Relaxed crystal structures

CsMnVO4 (F-43m), relaxed in r2SCAN+U:
{"group": "F-43m", "cell": {"a": 8.503}, "sites": [["Cs", "4b", 0.5, 0.5, 0.5], ["Mn", "4c", 0.25, 0.25, 0.25], ["V", "4a", 0, 0, 0], ["O", "16e", 0.1161, 0.1161, 0.1161]]}

CsMnVO4 (F-43m), relaxed in r2SCAN:
{"group": "F-43m", "cell": {"a": 8.457}, "sites": [["Cs", "4b", 0.5, 0.5, 0.5], ["Mn", "4c", 0.25, 0.25, 0.25], ["V", "4a", 0, 0, 0], ["O", "16e", 0.1169, 0.1169, 0.1169]]}

NaMnVO4 (Cmcm), relaxed in r2SCAN:
{"group": "Cmcm", "cell": {"a": 5.685, "b": 8.842, "c": 6.854}, "sites": [["Na", "4c", 0, 0.6841, 0.25], ["Mn", "4a", 0, 0, 0], ["V", "4c", 0, 0.3446, 0.25], ["O", "8f", 0, 0.2285, 0.0542], ["O", "8g", 0.2499, 0.4595, 0.25]]}
